Relaxed structures: Fr6Te2SeS

In Fr6Te2SeS, every Fr atom was replaced by Rb or Cs. Each began in the structure of Fr6Te2SeS, and the atoms and the lattice relaxed within its symmetry.

Fr6Te2SeS (P3), relaxed in HSE06:
{"group": "P3", "cell": {"a": 9.795, "c": 6.091}, "sites": [["Fr", "3d", 0.086, 0.3833, 0.5061], ["Fr", "3d", 0.363, 0.2766, 0.9935], ["S", "1a", 0, 0, 0.6861], ["Se", "1a", 0, 0, 0.3153], ["Te", "1b", "1/3", "2/3", 0.0063], ["Te", "1c", "2/3", "1/3", 0.4935]]}

Fr6Te2SeS (P3), relaxed in r2SCAN+SOC:
{"group": "P3", "cell": {"a": 9.779, "c": 6.064}, "sites": [["Fr", "3d", 0.0868, 0.384, 0.5067], ["Fr", "3d", 0.3635, 0.2764, 0.9929], ["S", "1a", 0, 0, 0.6882], ["Se", "1a", 0, 0, 0.3132], ["Te", "1b", "1/3", "2/3", 0.0071], ["Te", "1c", "2/3", "1/3", 0.4926]]}

Rb6Te2SeS (P3), relaxed in PBEsol:
{"group": "P3", "cell": {"a": 9.068, "c": 5.596}, "sites": [["Rb", "3d", 0.0882, 0.3792, 0.5064], ["Rb", "3d", 0.3649, 0.276, 0.9933], ["S", "1a", 0, 0, 0.7042], ["Se", "1a", 0, 0, 0.2965], ["Te", "1b", "1/3", "2/3", 0.0053], ["Te", "1c", "2/3", "1/3", 0.4948]]}

Rb6Te2SeS (P3), relaxed in r2SCAN+SOC:
{"group": "P3", "cell": {"a": 9.16, "c": 5.735}, "sites": [["Rb", "3d", 0.0895, 0.3808, 0.5062], ["Rb", "3d", 0.3635, 0.2731, 0.9934], ["S", "1a", 0, 0, 0.6993], ["Se", "1a", 0, 0, 0.3018], ["Te", "1b", "1/3", "2/3", 0.0049], ["Te", "1c", "2/3", "1/3", 0.4951]]}

Cs6Te2SeS (P3), relaxed in PBEsol:
{"group": "P3", "cell": {"a": 9.463, "c": 5.814}, "sites": [["Cs", "3d", 0.0864, 0.3811, 0.5073], ["Cs", "3d", 0.3646, 0.2774, 0.9924], ["S", "1a", 0, 0, 0.6957], ["Se", "1a", 0, 0, 0.3056], ["Te", "1b", "1/3", "2/3", 0.0073], ["Te", "1c", "2/3", "1/3", 0.4926]]}

Cs6Te2SeS (P3), relaxed in r2SCAN+SOC:
{"group": "P3", "cell": {"a": 9.615, "c": 5.973}, "sites": [["Cs", "3d", 0.0877, 0.382, 0.5071], ["Cs", "3d", 0.3634, 0.2751, 0.9926], ["S", "1a", 0, 0, 0.6905], ["Se", "1a", 0, 0, 0.3102], ["Te", "1b", "1/3", "2/3", 0.007], ["Te", "1c", "2/3", "1/3", 0.493]]}

Cs6Te2SeS (P3), held on the lattice of Fr6Te2SeS, relaxed in HSE06:
{"group": "P3", "cell": {"a": 9.798, "c": 6.084}, "sites": [["Cs", "3d", 0.0846, 0.3791, 0.5057], ["Cs", "3d", 0.3608, 0.2757, 0.994], ["S", "1a", 0, 0, 0.6862], ["Se", "1a", 0, 0, 0.3145], ["Te", "1b", "1/3", "2/3", 0.0047], ["Te", "1c", "2/3", "1/3", 0.4956]]}

Cs6Te2SeS (P3), held on the lattice of Fr6Te2SeS, relaxed in PBEsol:
{"group": "P3", "cell": {"a": 9.618, "c": 5.905}, "sites": [["Cs", "3d", 0.0845, 0.379, 0.5062], ["Cs", "3d", 0.3623, 0.2773, 0.9933], ["S", "1a", 0, 0, 0.693], ["Se", "1a", 0, 0, 0.3084], ["Te", "1b", "1/3", "2/3", 0.0057], ["Te", "1c", "2/3", "1/3", 0.4943]]}

Cs6Te2SeS (P3), held on the lattice of Fr6Te2SeS, relaxed in r2SCAN+SOC:
{"group": "P3", "cell": {"a": 9.775, "c": 6.069}, "sites": [["Cs", "3d", 0.0857, 0.3798, 0.5063], ["Cs", "3d", 0.361, 0.275, 0.9933], ["S", "1a", 0, 0, 0.6879], ["Se", "1a", 0, 0, 0.3129], ["Te", "1b", "1/3", "2/3", 0.0057], ["Te", "1c", "2/3", "1/3", 0.4945]]}
